Relaxed structures from a DFT study of these cases:
- the reaction Cu(CO)* + CO(g) → Cu(CO)2* at a top Cu atom (originally bonded to 3 I) on CuI(110)
- the reaction Cu(CO)2* + I* → Cu vacancy + CuI(CO)2(g) at a top Cu atom (originally bonded to 3 I) on CuI(110)
- the reaction Cu* + I* → Cu vacancy + CuI(g) at a top Cu atom (originally bonded to 3 I) on CuI(110)
- the reaction Cu* + I* + 2 CO(g) → Cu vacancy + CuI(CO)2(g) at a top Cu atom (originally bonded to 3 I) on CuI(110)
- the vacancy left by removing a top Cu atom (originally bonded to 3 I) and 1 I on CuI(110)
- the etch reaction CuI(s) + 2 CO(g) → CuI(CO)2(g) of bulk CuI (F-43m)
- a top Cu atom (originally bonded to 3 I) carrying 1 CO on CuI(110)
- a top Cu atom (originally bonded to 3 I) carrying 2 CO on CuI(110)

They can include metastable forms and reference structures, such as a clean host or a free molecule. Learned potentials proposed many of the starting structures, and made any amorphous part.

A slab (2 C, 24 Cu, 24 I and 2 O atoms), relaxed in r2SCAN+rVV10 with the first 12 atoms held:
52
Lattice="12.6817 0 0 4.2272 11.9565 0 0 0 27.5" pbc="T T F"
I 4.222 1.536 6
I 8.449 1.537 6.001
I 12.676 1.537 6
I 4.218 7.516 6.001
I 8.446 7.517 6
I 12.673 7.516 6.001
Cu 2.108 2.527 6.968
Cu 6.334 2.529 6.967
Cu 10.562 2.529 6.968
Cu 6.331 8.509 6.967
Cu 10.558 8.508 6.967
Cu 14.785 8.508 6.967
Cu 8.425 0.267 8.247
Cu 12.696 0.271 8.242
Cu 4.209 6.208 8.22
Cu 12.637 6.206 8.203
Cu 8.469 6.262 8.24
Cu 4.219 0.337 8.257
I 2.091 4.647 8.321
I 6.344 4.671 8.301
I 6.342 10.632 8.323
I 14.79 10.654 8.298
I 10.544 4.626 8.361
I 10.551 10.622 8.351
I 8.365 1.742 10.376
I 12.732 1.699 10.403
I 4.224 7.56 10.441
I 12.652 7.62 10.372
I 8.518 7.693 10.39
Cu 6.319 9.105 10.424
Cu 14.808 9.085 10.355
I 4.243 1.534 10.513
Cu 10.583 3.186 10.535
Cu 2.412 3.319 10.514
Cu 6.04 3.358 10.5
Cu 10.7 9.435 10.622
Cu 4.211 5.064 11.357
Cu 12.135 11.527 11.527
Cu 4.17 11.483 11.744
Cu 8.455 5.62 11.805
Cu 12.653 5.562 11.826
I 6.407 10.617 12.545
I 14.593 10.619 12.473
I 10.54 4.541 12.731
I 2.091 4.563 12.736
I 6.344 4.606 12.727
I 10.519 10.351 12.96
Cu 4.226 10.152 13.943
C 4.125 8.329 14.221
O 4.084 7.216 14.414
C 4.097 11.51 15.183
O 12.471 0.453 15.864

A slab (2 C, 24 Cu, 24 I and 2 O atoms), relaxed in r2SCAN+rVV10 with the first 12 atoms held:
52
Lattice="12.6817 0 0 4.2272 11.9565 0 0 0 27.5" pbc="T T F"
I 4.222 1.536 6
I 8.449 1.537 6.001
I 12.676 1.537 6
I 4.218 7.516 6.001
I 8.446 7.517 6
I 12.673 7.516 6.001
Cu 2.108 2.527 6.968
Cu 6.334 2.529 6.967
Cu 10.562 2.529 6.968
Cu 6.331 8.509 6.967
Cu 10.558 8.508 6.967
Cu 14.785 8.508 6.967
Cu 12.626 0.21 8.189
Cu 4.247 0.285 8.239
Cu 8.422 0.286 8.25
Cu 4.218 6.203 8.212
Cu 8.471 6.203 8.202
Cu 12.669 6.269 8.245
I 6.336 4.638 8.339
I 10.582 4.641 8.34
I 2.093 4.652 8.311
I 6.331 10.661 8.266
I 10.561 10.62 8.359
I 14.761 10.615 8.37
Cu 6.344 8.959 10.17
I 12.711 1.707 10.306
I 8.375 1.72 10.405
I 4.187 7.548 10.417
I 8.547 7.623 10.362
I 12.691 7.655 10.431
I 4.191 1.523 10.514
Cu 10.536 3.21 10.513
Cu 2.356 3.321 10.509
Cu 6.062 3.313 10.556
Cu 14.807 9.2 10.555
Cu 10.638 9.32 10.603
Cu 4.236 5.089 11.361
Cu 8.467 5.558 11.791
Cu 12.642 5.554 11.815
Cu 12.644 11.591 11.852
Cu 0.108 0.041 12.326
I 6.333 10.219 12.512
I 10.556 4.512 12.739
I 2.104 4.582 12.731
I 14.869 10.668 12.683
I 6.344 4.607 12.751
I 10.579 10.57 12.786
Cu 2.271 0.741 13.115
C 13.12 1.287 13.749
C 3.682 1.475 14.013
O 4.563 1.887 14.588
O 12.602 1.9 14.566

A slab (2 C, 24 Cu, 24 I and 2 O atoms), relaxed in r2SCAN+rVV10 with the first 12 atoms held:
52
Lattice="12.6817 0 0 4.2272 11.9565 0 0 0 27.5" pbc="T T F"
I 4.222 1.536 6
I 8.449 1.537 6.001
I 12.676 1.537 6
I 4.218 7.516 6.001
I 8.446 7.517 6
I 12.673 7.516 6.001
Cu 2.108 2.527 6.968
Cu 6.334 2.529 6.967
Cu 10.562 2.529 6.968
Cu 6.331 8.509 6.967
Cu 10.558 8.508 6.967
Cu 14.785 8.508 6.967
Cu 4.213 0.31 8.246
Cu 4.215 6.215 8.209
Cu 8.462 6.176 8.181
Cu 12.678 6.194 8.194
Cu 8.458 0.288 8.256
Cu 12.684 0.293 8.255
I 2.112 4.631 8.335
I 6.328 4.638 8.331
I 6.334 10.633 8.335
I 10.56 10.648 8.316
I 14.798 10.642 8.342
I 10.571 4.624 8.359
I 8.375 1.738 10.407
I 12.748 1.734 10.411
I 4.199 7.545 10.422
I 8.459 7.593 10.353
I 12.693 7.616 10.362
Cu 6.312 9.069 10.383
Cu 10.564 9.126 10.386
I 4.219 1.524 10.511
Cu 10.561 3.198 10.543
Cu 14.818 9.168 10.473
Cu 2.419 3.352 10.565
Cu 6.018 3.353 10.556
Cu 4.22 5.114 11.43
Cu 8.479 5.557 11.824
Cu 12.658 5.576 11.827
Cu 4.22 11.611 11.799
Cu 12.682 11.621 11.802
I 6.237 10.321 12.662
I 10.661 10.339 12.674
I 14.79 10.538 12.663
I 10.571 4.533 12.759
I 2.091 4.603 12.776
I 6.354 4.604 12.767
Cu 8.441 11.176 13.87
C 4.214 1.051 14.059
O 4.219 2.161 14.275
C 8.44 9.986 15.293
O 8.439 9.197 16.104

A slab (2 C, 24 Cu, 24 I and 2 O atoms), relaxed in r2SCAN+rVV10 with the first 12 atoms held:
52
Lattice="12.6817 0 0 4.2272 11.9565 0 0 0 27.5" pbc="T T F"
I 4.222 1.536 6
I 8.449 1.537 6.001
I 12.676 1.537 6
I 4.218 7.516 6.001
I 8.446 7.517 6
I 12.673 7.516 6.001
Cu 2.108 2.527 6.968
Cu 6.334 2.529 6.967
Cu 10.562 2.529 6.968
Cu 6.331 8.509 6.967
Cu 10.558 8.508 6.967
Cu 14.785 8.508 6.967
Cu 8.424 0.249 8.241
Cu 12.707 0.224 8.209
Cu 4.23 6.235 8.219
Cu 8.439 6.227 8.218
Cu 12.674 6.179 8.195
Cu 4.247 0.375 8.289
I 2.112 4.649 8.323
I 6.337 4.649 8.335
I 10.552 4.651 8.32
I 14.79 10.627 8.335
I 6.367 10.62 8.351
I 10.554 10.6 8.39
I 12.702 1.605 10.404
I 8.392 1.723 10.374
Cu 10.595 3.142 10.431
I 4.242 7.586 10.42
I 12.713 7.594 10.386
I 8.395 7.688 10.363
I 4.15 1.658 10.492
Cu 2.071 3.303 10.536
Cu 14.837 9.192 10.492
Cu 6.048 3.363 10.568
Cu 10.57 9.102 10.599
Cu 6.065 9.469 10.632
Cu 12.908 5.231 11.438
Cu 4.411 5.329 11.648
Cu 4.37 11.355 11.717
Cu 12.779 11.568 11.746
Cu 8.656 5.686 11.851
I 10.742 4.518 12.63
I 10.501 10.795 12.551
I 14.837 10.522 12.69
I 2.265 4.556 12.771
I 6.55 4.579 12.766
I 6.426 10.535 12.862
Cu 10.52 8.308 13.168
C 12.161 7.747 13.815
C 8.923 7.782 13.948
O 13.132 7.488 14.333
O 8.02 7.545 14.589

A slab (2 C, 24 Cu, 24 I and 2 O atoms), relaxed in r2SCAN+rVV10 with the first 12 atoms held:
52
Lattice="12.6817 0 0 4.2272 11.9565 0 0 0 27.5" pbc="T T F"
I 4.222 1.536 6
I 8.449 1.537 6.001
I 12.676 1.537 6
I 4.218 7.516 6.001
I 8.446 7.517 6
I 12.673 7.516 6.001
Cu 2.108 2.527 6.968
Cu 6.334 2.529 6.967
Cu 10.562 2.529 6.968
Cu 6.331 8.509 6.967
Cu 10.558 8.508 6.967
Cu 14.785 8.508 6.967
Cu 12.721 0.244 8.216
Cu 8.421 0.267 8.244
Cu 4.189 6.194 8.192
Cu 8.409 6.153 8.161
Cu 12.658 6.2 8.217
Cu 4.275 0.429 8.32
I 10.545 4.646 8.309
I 14.797 10.64 8.329
I 6.388 10.653 8.315
I 2.077 4.625 8.355
I 6.307 4.623 8.366
I 10.556 10.616 8.368
I 8.375 7.689 10.245
Cu 10.549 3.003 10.324
I 8.328 1.669 10.427
I 4.24 7.578 10.379
I 12.773 7.652 10.38
I 12.686 1.545 10.452
I 4.178 1.701 10.538
Cu 10.576 9.061 10.525
Cu 14.993 9.342 10.547
Cu 2.029 3.266 10.571
Cu 6.075 9.446 10.557
Cu 6.073 3.431 10.677
Cu 12.975 5.315 11.462
Cu 4.211 11.142 11.611
Cu 4.491 5.42 11.752
Cu 12.597 11.491 11.798
Cu 8.801 6.295 12.382
I 10.736 4.534 12.452
I 10.336 10.641 12.575
I 2.32 4.583 12.771
I 6.69 4.764 12.795
I 6.294 10.447 12.834
I 14.69 10.522 12.78
Cu 10.51 8.109 12.976
C 8.846 7.483 13.877
C 12.043 7.583 13.896
O 12.926 7.36 14.566
O 8.32 7.705 14.872

A molecule (2 C, 1 Cu, 1 I and 2 O atoms), relaxed in r2SCAN+rVV10:
6
pbc="F F F"
Cu 0.1 -0.117 -0.086
I 1.481 -1.738 -1.282
C -1.532 -0.791 0.402
O -2.502 -1.317 0.647
C 0.922 1.506 0.126
O 1.531 2.457 0.194
